Relaxed structures from a DFT study of Co on Ge's site at the 90° Shockley partial in Ge (Fd-3m)

They can include metastable forms and reference structures, such as a clean host or a free molecule. Learned potentials proposed many of the starting structures, and made any amorphous part.

The defect in the dipole's cell (CoGe575, charge -2, net moment 3 μB), relaxed in r2SCAN:
576
Lattice="19.6782 -19.7375 0.0104 21.9969 19.7375 -0.0297 0 0 16.0607" pbc="T T T"
Ge 20.502 -16.857 0.016
Ge 22.783 -16.019 0.014
Ge 15.736 -13.566 0.012
Ge 22.695 -13.561 0.009
Ge 18.054 -12.736 0.013
Ge 24.972 -12.693 0.006
Ge 11.008 -10.301 0.017
Ge 18.026 -10.268 0.009
Ge 24.952 -10.252 0.002
Ge 20.347 -9.447 0.007
Ge 20.384 -6.984 0.007
Ge 15.734 -6.16 0.002
Ge 22.709 -6.161 0.002
Ge 8.611 -6.145 0.01
Ge 29.573 -6.042 0.008
Ge 8.527 -3.668 -0.002
Ge 15.838 -3.689 0.002
Ge 22.831 -3.699 0.003
Co 29.612 -3.732 0.009
Ge 3.825 -2.877 0.022
Ge 18.212 -2.88 0.001
Ge 18.529 -0.427 0.008
Ge 1.126 0.414 0.033
Ge 35.522 2.814 0.005
Ge 7.674 2.919 -0.005
Ge 21.158 2.867 0
Ge 14.359 3.019 0.016
Ge 30.62 3.578 0.038
Ge 23.507 3.697 -0.001
Ge 37.822 3.704 -0.004
Ge 16.662 3.767 0.003
Ge 30.649 6.08 0.013
Ge 16.719 6.204 0.006
Ge 23.611 6.16 -0.002
Ge 32.998 6.93 -0.009
Ge 19.026 7.008 -0.002
Ge 25.953 6.972 0.001
Ge 25.981 9.442 -0.002
Ge 12.15 9.464 -0.014
Ge 19.042 9.457 0.002
Ge 14.449 10.267 0.023
Ge 21.347 10.283 -0.007
Ge 28.315 10.259 0.01
Ge 21.309 12.741 -0.008
Ge 28.288 12.738 -0.004
Ge 16.702 13.514 -0.013
Ge 23.614 13.565 -0.01
Ge 23.519 16.026 -0.011
Ge 18.882 16.833 -0.015
Ge 3.493 -0.413 0.083
Ge 7.951 0.45 0.072
Ge 14.412 12.7 0.058
Ge 31.778 -2.956 0.187
Ge 13.927 0.641 0.275
Ge 32.51 -0.671 0.697
Ge 11.607 0.65 1.304
Ge 34.802 -0.617 1.743
Ge 11.044 3.003 1.841
Ge 12.198 -6.083 1.943
Ge 12.235 -3.577 1.875
Ge 28.646 -2.97 1.942
Ge 24.355 0.395 1.93
Ge 8.717 7.075 1.937
Ge 17.044 -16.855 2.023
Ge 19.337 -16.015 2.025
Ge 19.236 -13.557 2.018
Ge 26.127 -13.524 1.998
Ge 14.504 -12.796 2.019
Ge 21.538 -12.729 2.014
Ge 14.504 -10.299 2.011
Ge 21.509 -10.271 2.011
Ge 28.38 -10.241 1.976
Ge 16.843 -9.463 2.019
Ge 30.692 -9.479 2.006
Ge 9.838 -9.439 2.026
Ge 23.811 -9.433 2.009
Ge 30.652 -7.063 1.961
Ge 16.88 -6.983 2.021
Ge 23.852 -6.98 2.007
Ge 9.844 -6.928 2.013
Ge 19.226 -6.169 2.016
Ge 26.161 -6.159 1.983
Ge 5.031 -3.688 2.035
Ge 19.337 -3.701 2.019
Ge 26.3 -3.705 2.003
Ge 35.212 -3.012 2.017
Ge 21.688 -2.88 2.005
Ge 7.354 -2.826 2.044
Ge 14.681 -2.817 1.987
Ge 28.82 -0.494 1.959
Ge 21.979 -0.423 1.988
Ge 17.497 0.423 2.038
Ge 39.364 0.417 1.989
Ge 4.264 2.887 2.015
Ge 17.721 2.881 2.015
Ge 24.666 2.851 1.992
Ge 34.168 3.524 2.002
Ge 27.061 3.639 1.986
Ge 20.045 3.704 2.009
Ge 6.509 3.771 1.98
Ge 13.273 3.9 1.997
Ge 34.161 6.046 1.994
Ge 27.129 6.121 1.996
Ge 20.146 6.162 2.006
Ge 13.297 6.305 2.01
Ge 29.492 6.917 2.038
Ge 15.607 7.04 2.014
Ge 22.467 6.993 2.004
Ge 29.507 9.423 2.015
Ge 15.603 9.468 2.024
Ge 22.497 9.456 2.004
Ge 17.897 10.285 2.008
Ge 24.819 10.28 2.003
Ge 17.854 12.729 2.005
Ge 24.791 12.748 2.001
Ge 20.144 13.557 2.001
Ge 27.113 13.58 2.003
Ge 20.043 16.008 1.992
Ge 22.323 16.847 1.993
Ge 22.013 19.31 2.004
Ge 32.94 -6.261 2.098
Ge 32.938 -3.83 2.133
Ge 15.181 -0.385 2.084
Ge 4.669 0.435 2.089
Ge 31.71 2.751 2.112
Ge 7.084 -0.355 2.197
Ge 31.104 0.343 2.404
Ge 11.742 -0.356 3.608
Ge 35.773 0.351 3.837
Ge 11.131 -2.765 3.909
Ge 38.181 -0.437 3.947
Ge 27.676 0.376 3.921
Ge 9.888 3.857 3.862
Ge 9.873 6.28 3.92
Ge 20.513 -16.85 4.032
Ge 22.791 -16.008 4.032
Ge 15.729 -13.584 4.021
Ge 22.693 -13.557 4.023
Ge 18.048 -12.749 4.023
Ge 24.98 -12.723 4.016
Ge 11.007 -10.306 4.028
Ge 18.025 -10.282 4.021
Ge 24.946 -10.278 4.012
Ge 20.346 -9.458 4.018
Ge 27.237 -9.454 3.992
Ge 13.335 -9.43 4.009
Ge 20.384 -6.996 4.017
Ge 27.244 -7.026 3.996
Ge 13.353 -6.924 3.986
Ge 29.557 -6.293 3.993
Ge 22.704 -6.165 4.01
Ge 8.681 -6.056 4.031
Ge 15.716 -6.131 4.026
Ge 29.549 -3.885 4.01
Ge 36.33 -3.769 4.043
Ge 22.81 -3.708 4.013
Ge 15.792 -3.649 4.034
Ge 8.67 -3.534 4.024
Ge 3.796 -2.887 4.032
Ge 18.188 -2.865 4.027
Ge 25.137 -2.894 3.988
Ge 3.475 -0.423 4.038
Ge 25.363 -0.436 3.98
Ge 1.147 0.424 4.013
Ge 20.881 0.412 4.03
Ge 28.163 2.808 4.039
Ge 35.488 2.821 3.984
Ge 14.295 2.908 3.981
Ge 21.17 2.869 4.013
Ge 7.622 3.017 4.014
Ge 16.608 3.713 4.017
Ge 23.52 3.695 3.999
Ge 37.808 3.685 3.991
Ge 16.697 6.167 4.019
Ge 23.623 6.164 4.005
Ge 32.997 6.921 4.011
Ge 19.007 6.985 4.012
Ge 25.969 6.979 4.001
Ge 12.162 7.073 4.017
Ge 19.032 9.438 4.01
Ge 12.15 9.49 4.019
Ge 26 9.459 4.004
Ge 14.46 10.255 4.04
Ge 21.336 10.271 4.012
Ge 28.34 10.294 4.013
Ge 21.3 12.73 4.008
Ge 28.336 12.791 4.005
Ge 16.708 13.526 4.025
Ge 23.603 13.555 4.006
Ge 23.499 16.012 4
Ge 18.898 16.847 4.003
Ge 18.507 -0.411 4.085
Ge 14.037 0.446 4.063
Ge 30.607 3.57 4.144
Ge 30.644 6.075 4.081
Ge 14.433 12.68 4.063
Ge 31.794 -3.02 4.179
Ge 8.051 0.628 4.301
Ge 31.238 -0.663 4.709
Ge 10.361 0.641 5.343
Ge 28.918 -0.649 5.74
Ge 39.356 0.409 5.949
Ge 10.923 2.983 5.87
Ge 17.018 -16.865 6.035
Ge 19.32 -16.028 6.038
Ge 19.226 -13.567 6.035
Ge 26.125 -13.507 6.038
Ge 14.551 -12.744 6.028
Ge 21.53 -12.74 6.032
Ge 14.527 -10.265 6.014
Ge 21.497 -10.282 6.029
Ge 28.386 -10.252 5.996
Ge 23.801 -9.453 6.02
Ge 30.686 -9.455 6.034
Ge 9.837 -9.445 6.037
Ge 16.861 -9.447 6.026
Ge 16.893 -6.978 6.022
Ge 23.824 -7.005 6.021
Ge 30.672 -7.033 6.034
Ge 9.844 -6.939 6.035
Ge 19.235 -6.167 6.023
Ge 26.131 -6.201 6.008
Ge 12.192 -6.091 6.01
Ge 26.186 -3.764 6.011
Ge 5.014 -3.71 6.028
Ge 19.343 -3.705 6.024
Ge 12.221 -3.588 5.984
Ge 28.493 -3.028 6.005
Ge 21.691 -2.876 6.019
Ge 35.166 -2.924 6.03
Ge 7.316 -2.823 6.02
Ge 34.889 -0.454 5.955
Ge 21.992 -0.424 6.032
Ge 24.329 0.417 6.007
Ge 4.271 2.901 6.029
Ge 17.707 2.874 6.028
Ge 24.639 2.872 6.02
Ge 13.235 3.741 5.999
Ge 20.04 3.698 6.017
Ge 27.01 3.689 6.02
Ge 34.311 3.66 6.027
Ge 6.521 3.795 6.043
Ge 34.229 6.137 6.015
Ge 13.267 6.187 6.007
Ge 20.143 6.16 6.019
Ge 27.109 6.158 6.024
Ge 15.573 6.994 6.028
Ge 22.468 6.984 6.014
Ge 8.734 7.052 5.955
Ge 15.589 9.435 6.043
Ge 22.496 9.447 6.015
Ge 29.497 9.451 6.03
Ge 17.892 10.25 6.021
Ge 24.819 10.268 6.013
Ge 17.861 12.692 6.015
Ge 24.785 12.735 6.01
Ge 20.142 13.557 6.015
Ge 27.105 13.561 6.012
Ge 20.056 16.015 6.013
Ge 22.338 16.852 6.012
Ge 22.042 19.32 5.988
Ge 32.974 -6.265 6.087
Ge 32.946 -3.842 6.144
Ge 14.633 -2.816 6.066
Ge 6.804 -0.384 6.13
Ge 4.5 0.433 6.069
Ge 17.324 0.429 6.094
Ge 31.988 2.791 6.135
Ge 29.465 6.962 6.053
Ge 14.897 -0.348 6.202
Ge 32.604 0.375 6.432
Ge 10.23 -0.389 7.621
Ge 27.955 0.337 7.844
Ge 10.851 -2.802 7.916
Ge 36.035 0.376 7.93
Ge 9.891 3.844 7.912
Ge 20.505 -16.855 8.047
Ge 22.786 -16.015 8.045
Ge 15.735 -13.566 8.043
Ge 22.698 -13.557 8.04
Ge 18.053 -12.737 8.044
Ge 24.977 -12.689 8.037
Ge 11.007 -10.299 8.047
Ge 18.024 -10.269 8.04
Ge 24.952 -10.246 8.033
Ge 13.344 -9.456 8.025
Ge 20.346 -9.448 8.037
Ge 27.254 -9.427 8.007
Ge 13.378 -6.967 8.001
Ge 20.379 -6.985 8.037
Ge 27.271 -6.985 8.022
Ge 15.732 -6.16 8.032
Ge 22.704 -6.162 8.031
Ge 29.581 -6.188 8.045
Ge 8.611 -6.144 8.04
Ge 36.316 -3.794 8.015
Ge 8.528 -3.667 8.029
Ge 15.831 -3.69 8.032
Ge 22.808 -3.7 8.032
Ge 18.203 -2.88 8.03
Ge 25.142 -2.881 8.019
Ge 18.524 -0.427 8.038
Ge 25.526 -0.435 7.955
Ge 38.34 -0.436 7.989
Ge 20.859 0.417 8.016
Ge 28.207 2.807 7.985
Ge 35.522 2.815 8.037
Ge 7.674 2.919 8.025
Ge 21.154 2.87 8.03
Ge 14.361 3.015 8.046
Ge 23.502 3.701 8.027
Ge 37.824 3.704 8.027
Ge 16.662 3.766 8.033
Ge 30.649 6.083 8.044
Ge 16.72 6.204 8.036
Ge 23.609 6.163 8.028
Ge 9.866 6.266 7.965
Ge 32.997 6.932 8.021
Ge 12.165 7.04 8.008
Ge 19.027 7.007 8.029
Ge 25.949 6.98 8.03
Ge 25.979 9.448 8.028
Ge 12.156 9.461 8.015
Ge 19.044 9.456 8.032
Ge 21.348 10.282 8.024
Ge 28.314 10.261 8.04
Ge 21.31 12.74 8.022
Ge 28.288 12.739 8.026
Ge 16.714 13.508 8.016
Ge 23.616 13.565 8.021
Ge 23.523 16.026 8.02
Ge 18.889 16.833 8.018
Ge 29.606 -3.741 8.054
Ge 3.828 -2.877 8.053
Ge 3.497 -0.412 8.115
Ge 1.131 0.415 8.066
Ge 7.951 0.45 8.103
Ge 30.621 3.579 8.069
Ge 14.456 10.259 8.054
Ge 14.425 12.691 8.089
Ge 31.921 -2.992 8.193
Ge 13.927 0.638 8.305
Ge 32.479 -0.646 8.717
Ge 11.607 0.649 9.335
Ge 34.79 -0.636 9.76
Ge 12.234 -3.577 9.906
Ge 11.044 3.001 9.871
Ge 19.236 -13.557 10.049
Ge 26.127 -13.524 10.029
Ge 14.503 -12.797 10.049
Ge 21.538 -12.729 10.045
Ge 14.502 -10.3 10.041
Ge 21.507 -10.271 10.041
Ge 28.378 -10.243 10.014
Ge 16.841 -9.464 10.05
Ge 30.692 -9.488 10.033
Ge 23.81 -9.435 10.043
Ge 30.675 -7.069 10.046
Ge 23.84 -6.982 10.04
Ge 9.844 -6.927 10.043
Ge 19.222 -6.17 10.046
Ge 26.152 -6.167 10.037
Ge 12.198 -6.082 9.974
Ge 19.325 -3.702 10.046
Ge 26.238 -3.711 10.032
Ge 35.214 -3.026 10.046
Ge 21.673 -2.877 10.034
Ge 14.679 -2.817 10.019
Ge 28.806 -0.454 9.987
Ge 21.97 -0.421 10.017
Ge 24.343 0.403 9.965
Ge 39.364 0.417 10.021
Ge 4.266 2.888 10.046
Ge 17.721 2.881 10.046
Ge 24.66 2.858 10.021
Ge 34.167 3.525 10.033
Ge 27.054 3.648 10.017
Ge 20.044 3.705 10.041
Ge 6.51 3.771 10.011
Ge 13.275 3.896 10.025
Ge 34.159 6.047 10.024
Ge 27.126 6.129 10.023
Ge 20.145 6.163 10.038
Ge 13.3 6.301 10.039
Ge 15.608 7.039 10.045
Ge 22.466 6.994 10.035
Ge 8.718 7.073 9.967
Ge 29.506 9.425 10.044
Ge 22.497 9.457 10.035
Ge 17.9 10.282 10.039
Ge 24.819 10.282 10.034
Ge 17.857 12.726 10.041
Ge 24.791 12.749 10.033
Ge 20.146 13.556 10.032
Ge 27.113 13.581 10.034
Ge 20.048 16.007 10.025
Ge 22.327 16.847 10.024
Ge 22.015 19.31 10.035
Ge 17.045 -16.856 10.054
Ge 19.339 -16.015 10.055
Ge 9.838 -9.438 10.056
Ge 16.877 -6.984 10.051
Ge 32.964 -6.277 10.136
Ge 5.033 -3.688 10.066
Ge 28.555 -2.917 10.07
Ge 7.355 -2.826 10.075
Ge 15.181 -0.386 10.116
Ge 4.672 0.436 10.12
Ge 17.496 0.423 10.069
Ge 31.707 2.75 10.144
Ge 29.49 6.921 10.067
Ge 15.606 9.467 10.059
Ge 32.944 -3.853 10.213
Ge 7.086 -0.355 10.229
Ge 31.103 0.339 10.463
Ge 11.742 -0.356 11.639
Ge 11.13 -2.765 11.941
Ge 35.751 0.343 11.869
Ge 9.888 3.856 11.892
Ge 24.979 -12.724 12.047
Ge 24.944 -10.279 12.046
Ge 20.345 -9.459 12.049
Ge 27.236 -9.456 12.03
Ge 13.335 -9.43 12.04
Ge 20.382 -6.997 12.047
Ge 27.242 -7.029 12.047
Ge 13.352 -6.924 12.016
Ge 22.701 -6.165 12.048
Ge 22.8 -3.707 12.035
Ge 25.121 -2.89 12.035
Ge 25.355 -0.431 12.008
Ge 38.169 -0.439 11.97
Ge 1.149 0.424 12.043
Ge 27.668 0.382 11.966
Ge 35.483 2.816 12.014
Ge 14.295 2.908 12.012
Ge 21.169 2.869 12.044
Ge 7.622 3.016 12.045
Ge 16.608 3.713 12.049
Ge 23.52 3.695 12.034
Ge 37.805 3.681 12.021
Ge 23.623 6.164 12.036
Ge 9.873 6.279 11.951
Ge 32.996 6.921 12.043
Ge 19.007 6.985 12.043
Ge 25.968 6.978 12.032
Ge 12.162 7.071 12.041
Ge 19.032 9.438 12.044
Ge 26 9.459 12.035
Ge 21.336 10.271 12.043
Ge 28.339 10.294 12.044
Ge 21.3 12.729 12.041
Ge 28.336 12.791 12.036
Ge 23.603 13.555 12.037
Ge 23.499 16.012 12.032
Ge 18.893 16.845 12.031
Ge 20.513 -16.851 12.062
Ge 22.791 -16.008 12.062
Ge 15.726 -13.587 12.052
Ge 22.693 -13.557 12.054
Ge 18.047 -12.751 12.054
Ge 11.006 -10.306 12.059
Ge 18.023 -10.284 12.051
Ge 29.554 -6.295 12.056
Ge 8.681 -6.056 12.062
Ge 15.715 -6.131 12.057
Ge 29.537 -3.886 12.07
Ge 36.325 -3.771 12.084
Ge 15.792 -3.649 12.065
Ge 8.67 -3.534 12.055
Ge 3.797 -2.887 12.062
Ge 18.188 -2.865 12.06
Ge 3.476 -0.423 12.068
Ge 18.506 -0.411 12.116
Ge 14.038 0.446 12.094
Ge 20.881 0.413 12.064
Ge 28.163 2.812 12.062
Ge 30.642 6.076 12.109
Ge 16.697 6.167 12.051
Ge 12.15 9.488 12.051
Ge 14.46 10.255 12.074
Ge 14.431 12.678 12.12
Ge 16.706 13.524 12.057
Ge 31.784 -3.025 12.239
Ge 30.608 3.572 12.178
Ge 8.052 0.628 12.332
Ge 31.212 -0.671 12.769
Ge 10.362 0.642 13.374
Ge 28.879 -0.709 13.761
Ge 10.923 2.984 13.901
Ge 14.528 -10.265 14.045
Ge 28.386 -10.256 14.033
Ge 12.192 -6.091 14.041
Ge 26.216 -3.757 14.025
Ge 12.222 -3.588 14.016
Ge 34.876 -0.462 13.99
Ge 24.335 0.412 14.047
Ge 39.349 0.408 13.974
Ge 13.234 3.745 14.028
Ge 20.041 3.697 14.049
Ge 34.228 6.134 14.046
Ge 13.265 6.19 14.037
Ge 22.469 6.982 14.046
Ge 8.732 7.051 13.986
Ge 22.496 9.446 14.047
Ge 24.819 10.266 14.045
Ge 24.786 12.733 14.041
Ge 20.139 13.556 14.045
Ge 27.105 13.561 14.043
Ge 20.052 16.015 14.043
Ge 22.334 16.851 14.04
Ge 22.036 19.319 14.013
Ge 17.015 -16.866 14.064
Ge 19.318 -16.029 14.067
Ge 19.225 -13.569 14.065
Ge 26.124 -13.51 14.069
Ge 14.55 -12.744 14.059
Ge 21.528 -12.741 14.063
Ge 21.496 -10.284 14.06
Ge 23.798 -9.454 14.053
Ge 30.685 -9.454 14.06
Ge 9.837 -9.446 14.068
Ge 16.861 -9.447 14.056
Ge 16.895 -6.977 14.053
Ge 23.83 -7.005 14.053
Ge 30.646 -7.039 14.112
Ge 9.844 -6.94 14.065
Ge 32.945 -6.252 14.125
Ge 19.238 -6.167 14.055
Ge 26.131 -6.195 14.059
Ge 5.013 -3.71 14.06
Ge 19.351 -3.704 14.054
Ge 28.539 -3.092 14.128
Ge 21.701 -2.878 14.054
Ge 35.137 -2.933 14.061
Ge 7.315 -2.823 14.051
Ge 14.635 -2.815 14.098
Ge 21.997 -0.425 14.063
Ge 4.5 0.432 14.1
Ge 17.325 0.428 14.126
Ge 4.27 2.899 14.059
Ge 17.708 2.874 14.059
Ge 24.642 2.867 14.051
Ge 27.015 3.679 14.054
Ge 34.306 3.657 14.058
Ge 6.52 3.794 14.073
Ge 27.111 6.15 14.052
Ge 20.143 6.159 14.05
Ge 15.572 6.995 14.059
Ge 29.465 6.96 14.084
Ge 15.586 9.436 14.078
Ge 29.496 9.449 14.06
Ge 17.889 10.252 14.052
Ge 17.858 12.695 14.051
Ge 32.908 -3.829 14.238
Ge 6.803 -0.384 14.16
Ge 14.898 -0.347 14.233
Ge 31.985 2.786 14.166
Ge 32.595 0.371 14.482
Ge 10.23 -0.389 15.652
Ge 10.851 -2.803 15.947
Ge 27.976 0.317 15.876
Ge 9.89 3.845 15.942
Ge 27.247 -9.422 16.036
Ge 13.379 -6.967 16.031
Ge 27.317 -6.987 16.049
Ge 36.306 -3.787 16.044
Ge 25.172 -2.899 16.049
Ge 25.545 -0.449 15.987
Ge 38.339 -0.436 16.016
Ge 20.865 0.413 16.049
Ge 36.035 0.375 15.957
Ge 28.211 2.789 16.017
Ge 9.865 6.267 15.996
Ge 12.164 7.044 16.039
Ge 13.345 -9.456 16.055
